Relaxed structures from a DFT study of Al(acac)I2 adsorbed on Al/Co-terminated CoAl(110)

They can include metastable forms and reference structures, such as a clean host or a free molecule. Learned potentials proposed many of the starting structures, and made any amorphous part.

A slab (Al57C5Co56H7I2O2), relaxed in rev-vdW-DF2 with the first 56 atoms held:
129
Lattice="13.9062 0 0 -4.6354 11.472 0 0 0 25" pbc="T T F"
Al 0 0 6
Al 6.953 0 6
Co 4.635 0.819 6
Co 11.589 0.819 6
Al 2.318 1.639 6
Al 9.271 1.639 6
Co 0 2.458 6
Co 6.953 2.458 6
Al 4.635 3.278 6
Al 11.589 3.278 6
Co 2.318 4.097 6
Co 9.271 4.097 6
Al 0 4.917 6
Al 6.953 4.917 6
Co -2.318 5.736 6
Co 4.635 5.736 6
Al 2.318 6.555 6
Al 9.271 6.555 6
Co 0 7.375 6
Co 6.953 7.375 6
Al -2.318 8.194 6
Al 4.635 8.194 6
Co 2.318 9.014 6
Co 9.271 9.014 6
Al 0 9.833 6
Al 6.953 9.833 6
Co -2.318 10.653 6
Co 4.635 10.653 6
Al 3.477 0 8.007
Al 10.43 0 8.007
Co 1.159 0.819 8.007
Co 8.112 0.819 8.007
Al 5.794 1.639 8.007
Al 12.747 1.639 8.007
Co 3.477 2.458 8.007
Co 10.43 2.458 8.007
Al 1.159 3.278 8.007
Al 8.112 3.278 8.007
Co -1.159 4.097 8.007
Co 5.794 4.097 8.007
Al 3.477 4.917 8.007
Al 10.43 4.917 8.007
Co 1.159 5.736 8.007
Co 8.112 5.736 8.007
Al -1.159 6.555 8.007
Al 5.794 6.555 8.007
Co 3.477 7.375 8.007
Co 10.43 7.375 8.007
Al 1.159 8.194 8.007
Al 8.112 8.194 8.007
Co -1.159 9.014 8.007
Co 5.794 9.014 8.007
Al -3.477 9.833 8.007
Al 3.477 9.833 8.007
Co 1.159 10.653 8.007
Co 8.112 10.653 8.007
Al 6.957 0.001 10.049
Co 4.642 0.819 9.991
Co 11.601 0.812 9.988
Al 9.242 1.618 10.004
Al 2.336 1.651 10.013
Co 0.013 2.45 10.044
Co 6.96 2.444 10.013
Al 4.641 3.282 10.007
Al 11.612 3.304 10.002
Co 2.321 4.1 9.995
Co 9.274 4.08 9.977
Al -0.001 4.921 10.037
Al 6.952 4.915 10.006
Co -2.315 5.734 10.001
Co 4.632 5.733 9.992
Al 9.264 6.546 10
Al 2.322 6.558 10.015
Co 0.011 7.375 9.989
Co 6.946 7.373 9.986
Al -2.311 8.193 10.003
Al 4.63 8.185 10.01
Co 2.315 9.019 9.992
Co 9.262 9.021 9.999
Al 0 9.833 10.009
Al 6.962 9.823 10.03
Co -2.331 10.677 10.014
Co 4.626 10.653 10.001
Al 9.248 11.454 10.036
Co 3.503 2.471 11.93
Co 10.423 2.452 11.86
Co 5.807 4.087 11.93
Co 8.099 5.729 11.929
Co 1.184 5.75 11.948
Co 10.426 7.348 11.913
Co 3.479 7.369 11.945
Co -1.143 9.009 11.934
Co 5.775 8.987 11.927
Co 1.143 10.633 11.946
Co 1.194 0.741 11.976
Co -1.195 4.147 12.03
Al 5.824 11.454 12
Co 8.143 0.813 12.08
Al 5.797 1.639 12.105
Al 12.711 1.677 12.064
Al 1.177 3.311 12.099
Al 8.126 3.303 12.109
Al 3.498 4.92 12.147
Al 10.38 4.912 12.106
Al 5.787 6.536 12.133
Al -1.16 6.591 12.097
Al 1.166 8.19 12.143
Al 8.112 8.153 12.077
Al -3.447 9.748 12.06
Al 3.469 9.809 12.11
Co 8.122 10.626 12.135
Al -1.135 11.456 12.104
O 0.252 1.705 13.418
C 0.749 0.53 13.929
C 9.065 10.876 13.978
Al 10.706 2.059 14.071
C 7.65 11.053 14.233
H 9.504 9.973 14.43
O 11.86 0.829 14.607
I -1.635 4.213 14.746
H 5.855 9.915 14.728
I 8.242 1.106 14.796
H 2.468 1.5 14.793
H 7.36 8.964 14.784
C 1.76 0.691 15.028
C 6.925 9.953 14.983
H -2.313 11.231 15.184
H 1.233 0.938 15.968
H 7.005 10.17 16.064

A slab (Al57C5Co56H7I2O2), relaxed in rev-vdW-DF2 with the first 56 atoms held:
129
Lattice="13.9062 0 0 -4.6354 11.472 0 0 0 25" pbc="T T F"
Al 0 0 6
Al 6.953 0 6
Co 4.635 0.819 6
Co 11.589 0.819 6
Al 2.318 1.639 6
Al 9.271 1.639 6
Co 0 2.458 6
Co 6.953 2.458 6
Al 4.635 3.278 6
Al 11.589 3.278 6
Co 2.318 4.097 6
Co 9.271 4.097 6
Al 0 4.917 6
Al 6.953 4.917 6
Co -2.318 5.736 6
Co 4.635 5.736 6
Al 2.318 6.555 6
Al 9.271 6.555 6
Co 0 7.375 6
Co 6.953 7.375 6
Al -2.318 8.194 6
Al 4.635 8.194 6
Co 2.318 9.014 6
Co 9.271 9.014 6
Al 0 9.833 6
Al 6.953 9.833 6
Co -2.318 10.653 6
Co 4.635 10.653 6
Al 3.477 0 8.007
Al 10.43 0 8.007
Co 1.159 0.819 8.007
Co 8.112 0.819 8.007
Al 5.794 1.639 8.007
Al 12.747 1.639 8.007
Co 3.477 2.458 8.007
Co 10.43 2.458 8.007
Al 1.159 3.278 8.007
Al 8.112 3.278 8.007
Co -1.159 4.097 8.007
Co 5.794 4.097 8.007
Al 3.477 4.917 8.007
Al 10.43 4.917 8.007
Co 1.159 5.736 8.007
Co 8.112 5.736 8.007
Al -1.159 6.555 8.007
Al 5.794 6.555 8.007
Co 3.477 7.375 8.007
Co 10.43 7.375 8.007
Al 1.159 8.194 8.007
Al 8.112 8.194 8.007
Co -1.159 9.014 8.007
Co 5.794 9.014 8.007
Al -3.477 9.833 8.007
Al 3.477 9.833 8.007
Co 1.159 10.653 8.007
Co 8.112 10.653 8.007
Al 0.004 0.002 10.004
Co 4.632 0.829 9.996
Co 11.596 0.821 9.989
Al 2.326 1.642 10.029
Al 9.278 1.63 10.001
Co 0.012 2.455 9.992
Co 6.947 2.471 10.007
Al 4.647 3.285 10.028
Al 11.6 3.269 10.005
Co 2.328 4.093 9.997
Co 9.261 4.107 10.006
Al 0 4.916 10
Co 4.646 5.726 10.008
Co 11.579 5.74 9.997
Al 9.26 6.548 10.028
Al 2.307 6.564 10.005
Co -0.012 7.378 9.992
Co 6.959 7.362 10.009
Al -2.325 8.191 10.029
Al 4.629 8.202 10.002
Co 2.311 9.011 9.989
Co 9.275 9.004 9.996
Al -0.004 9.83 10.004
Al 6.95 9.845 10.006
Co -2.317 10.652 9.992
Co 4.636 10.652 9.99
Al 2.321 11.459 10.005
Al 6.953 4.917 10.079
Co 1.151 0.811 11.937
Co 8.136 0.792 11.923
Co 10.447 2.427 11.921
Co -1.13 4.096 11.927
Co 1.13 5.737 11.927
Co 3.462 7.405 11.923
Co -1.15 9.022 11.937
Co 5.77 9.038 11.925
Co 1.147 10.624 11.929
Co 8.125 10.681 11.929
Co 3.528 2.495 11.987
Co 10.378 7.338 11.988
Al 3.482 0.001 12.104
Al 5.855 1.551 12.064
Al 12.753 1.65 12.135
Al 8.156 3.215 12.064
Al 1.167 3.28 12.105
Co 5.786 4.09 12.13
Al 10.489 4.83 12.063
Al 3.416 5.002 12.063
Co 8.12 5.743 12.13
Al -1.167 6.552 12.105
Al 5.753 6.614 12.076
Al 1.155 8.183 12.135
Al 8.052 8.282 12.064
Al -3.481 9.832 12.104
Al 3.463 9.837 12.138
Al 5.809 11.467 12.137
Al 6.97 4.896 14.049
I 4.442 3.133 14.303
I 9.465 6.697 14.303
O 7.789 3.735 15.201
O 6.233 5.927 15.365
C 7.75 3.741 16.492
C 6.323 5.752 16.643
H 8.124 1.674 16.797
H 9.565 2.691 16.828
C 8.514 2.64 17.153
C 7.046 4.704 17.232
H 4.524 6.739 17.194
H 5.96 7.764 17.221
C 5.59 6.758 17.471
H 8.458 2.685 18.246
H 7.065 4.636 18.317
H 5.698 6.577 18.546

A slab (Al57C5Co56H7I2O2), relaxed in rev-vdW-DF2 with the first 56 atoms held:
129
Lattice="13.9062 0 0 -4.6354 11.472 0 0 0 25" pbc="T T F"
Al 0 0 6
Al 6.953 0 6
Co 4.635 0.819 6
Co 11.589 0.819 6
Al 2.318 1.639 6
Al 9.271 1.639 6
Co 0 2.458 6
Co 6.953 2.458 6
Al 4.635 3.278 6
Al 11.589 3.278 6
Co 2.318 4.097 6
Co 9.271 4.097 6
Al 0 4.917 6
Al 6.953 4.917 6
Co -2.318 5.736 6
Co 4.635 5.736 6
Al 2.318 6.555 6
Al 9.271 6.555 6
Co 0 7.375 6
Co 6.953 7.375 6
Al -2.318 8.194 6
Al 4.635 8.194 6
Co 2.318 9.014 6
Co 9.271 9.014 6
Al 0 9.833 6
Al 6.953 9.833 6
Co -2.318 10.653 6
Co 4.635 10.653 6
Al 3.477 0 8.007
Al 10.43 0 8.007
Co 1.159 0.819 8.007
Co 8.112 0.819 8.007
Al 5.794 1.639 8.007
Al 12.747 1.639 8.007
Co 3.477 2.458 8.007
Co 10.43 2.458 8.007
Al 1.159 3.278 8.007
Al 8.112 3.278 8.007
Co -1.159 4.097 8.007
Co 5.794 4.097 8.007
Al 3.477 4.917 8.007
Al 10.43 4.917 8.007
Co 1.159 5.736 8.007
Co 8.112 5.736 8.007
Al -1.159 6.555 8.007
Al 5.794 6.555 8.007
Co 3.477 7.375 8.007
Co 10.43 7.375 8.007
Al 1.159 8.194 8.007
Al 8.112 8.194 8.007
Co -1.159 9.014 8.007
Co 5.794 9.014 8.007
Al -3.477 9.833 8.007
Al 3.477 9.833 8.007
Co 1.159 10.653 8.007
Co 8.112 10.653 8.007
Al 6.957 0.001 10.004
Co 4.642 0.813 9.991
Co 11.575 0.83 9.996
Al 2.329 1.647 9.995
Al 9.274 1.634 10.045
Co 0.002 2.468 9.984
Co 6.951 2.453 9.991
Al 4.634 3.272 10.017
Al 11.59 3.274 10.004
Co 2.327 4.097 9.986
Co 9.252 4.089 9.993
Al 0.006 4.91 10.027
Al 6.942 4.911 10.027
Co 4.639 5.732 9.993
Co -2.309 5.761 10.005
Al 2.329 6.557 9.991
Al 9.231 6.55 9.995
Co -0.011 7.381 10.04
Co 6.947 7.36 10.008
Al -2.292 8.215 10.045
Al 4.629 8.196 10.012
Co 2.318 9.018 9.986
Co 9.277 9 10.016
Al 6.944 9.83 9.992
Co -2.293 10.642 10.016
Co 4.629 10.656 9.995
Al -4.628 11.47 9.998
Al 0 9.828 10.058
Co 1.209 0.841 11.905
Co 3.467 2.446 11.944
Co 5.785 4.084 11.937
Al 10.404 4.937 11.925
Co 1.23 5.738 11.903
Co 10.421 7.296 11.882
Co 3.467 7.361 11.936
Co 5.801 9.02 11.924
Co 1.205 10.681 11.941
Co 8.047 10.682 11.886
Co 8.085 0.793 11.953
Co 10.491 2.49 12.017
Co -1.154 4.004 11.962
Co 8.078 5.713 12.026
Al 3.51 0.009 12.108
Al 10.405 0.014 12.139
Al 5.78 1.648 12.142
Al 12.815 1.571 12.052
Al 8.115 3.229 12.08
Al 1.178 3.282 12.12
Al 3.496 4.897 12.14
Al 5.76 6.574 12.108
Al 1.186 8.21 12.063
Al 8.069 8.205 12.131
Al 3.495 9.81 12.141
Al -3.474 9.909 12.058
Al -1.083 6.471 12.193
Co -1.175 8.982 12.18
O 9.639 8.658 13.243
O -1.238 6.804 14.111
C -0.895 8.204 14.084
C -2.017 9.116 14.112
I 11.558 3.601 14.234
Al 10.793 6.564 14.165
C -3.379 8.537 14.48
H -1.796 10.072 14.61
I 8.155 5.689 14.664
H 1.171 7.84 14.684
H 0.598 9.519 14.93
C 0.304 8.46 14.965
H 9.694 10.328 15.374
C 9.847 9.259 15.614
H 8.867 8.81 15.838
H 0.039 8.192 16.005
H -3.438 9.195 16.52

A slab (Al57C5Co56H7I2O2), relaxed in rev-vdW-DF2 with the first 56 atoms held:
129
Lattice="13.9062 0 0 -4.6354 11.472 0 0 0 25" pbc="T T F"
Al 0 0 6
Al 6.953 0 6
Co 4.635 0.819 6
Co 11.589 0.819 6
Al 2.318 1.639 6
Al 9.271 1.639 6
Co 0 2.458 6
Co 6.953 2.458 6
Al 4.635 3.278 6
Al 11.589 3.278 6
Co 2.318 4.097 6
Co 9.271 4.097 6
Al 0 4.917 6
Al 6.953 4.917 6
Co -2.318 5.736 6
Co 4.635 5.736 6
Al 2.318 6.555 6
Al 9.271 6.555 6
Co 0 7.375 6
Co 6.953 7.375 6
Al -2.318 8.194 6
Al 4.635 8.194 6
Co 2.318 9.014 6
Co 9.271 9.014 6
Al 0 9.833 6
Al 6.953 9.833 6
Co -2.318 10.653 6
Co 4.635 10.653 6
Al 3.477 0 8.007
Al 10.43 0 8.007
Co 1.159 0.819 8.007
Co 8.112 0.819 8.007
Al 5.794 1.639 8.007
Al 12.747 1.639 8.007
Co 3.477 2.458 8.007
Co 10.43 2.458 8.007
Al 1.159 3.278 8.007
Al 8.112 3.278 8.007
Co -1.159 4.097 8.007
Co 5.794 4.097 8.007
Al 3.477 4.917 8.007
Al 10.43 4.917 8.007
Co 1.159 5.736 8.007
Co 8.112 5.736 8.007
Al -1.159 6.555 8.007
Al 5.794 6.555 8.007
Co 3.477 7.375 8.007
Co 10.43 7.375 8.007
Al 1.159 8.194 8.007
Al 8.112 8.194 8.007
Co -1.159 9.014 8.007
Co 5.794 9.014 8.007
Al -3.477 9.833 8.007
Al 3.477 9.833 8.007
Co 1.159 10.653 8.007
Co 8.112 10.653 8.007
Al 6.958 0.005 10.025
Co 4.624 0.812 10.026
Co 11.594 0.807 10
Al 2.309 1.639 10.03
Al 9.267 1.631 10.032
Co 0.001 2.451 9.983
Co 6.956 2.453 9.998
Al 4.631 3.288 10.007
Al 11.58 3.28 10.006
Co 2.316 4.101 9.98
Co 9.265 4.086 9.995
Al -0.003 4.929 10.005
Al 6.95 4.917 10.006
Co 4.635 5.741 9.984
Co 11.586 5.73 9.991
Al 9.261 6.538 9.999
Al 2.318 6.56 10.001
Co 0.007 7.381 9.983
Co 6.949 7.377 9.983
Al -2.313 8.173 9.988
Al 4.641 8.191 10.007
Co 2.319 9.023 9.999
Co 9.267 9.012 9.997
Al 0.018 9.841 10.031
Al 6.967 9.844 10.043
Co -2.312 10.668 10.028
Co 4.643 10.659 10.004
Al 0.002 0.006 10.061
Co 3.46 2.486 11.924
Co 10.421 2.461 11.941
Co -1.173 4.13 11.923
Co 5.802 4.121 11.928
Co 8.1 5.726 11.935
Co 1.17 5.761 11.928
Co 10.436 7.289 11.897
Co 3.464 7.365 11.926
Co -1.147 8.951 11.912
Co 5.803 9.005 11.94
Co 8.093 0.791 12.008
Al -3.464 9.733 11.976
Co 1.218 10.677 11.992
Co 1.133 0.939 12.1
Al 5.755 1.712 12.068
Al 12.716 1.711 12.061
Al 8.1 3.275 12.13
Al 1.124 3.35 12.055
Al 3.482 4.931 12.11
Al 10.42 4.892 12.144
Al 5.786 6.557 12.132
Al 1.152 8.204 12.148
Al 8.093 8.178 12.063
Al 3.522 9.77 12.078
Co 8.183 10.705 12.105
Al 5.812 11.467 12.132
Al -1.138 6.56 12.167
Al -1.142 11.428 12.221
O -3.712 9.519 13.842
C 9.141 10.521 13.947
C 0.456 0.406 14.017
C 1.839 0.799 14.024
Al -1.869 9.463 14.12
O -1.72 11.326 14.07
I 6.911 0.051 14.23
H 3.169 2.473 14.421
H -0.211 1.139 14.489
C 2.244 2.017 14.821
H 1.455 2.784 14.836
H 7.763 9.172 14.94
C 8.21 10.164 15.09
H 7.395 10.896 15.174
H 2.457 1.706 15.86
H 8.78 10.154 16.038
I -1.183 8.559 16.365
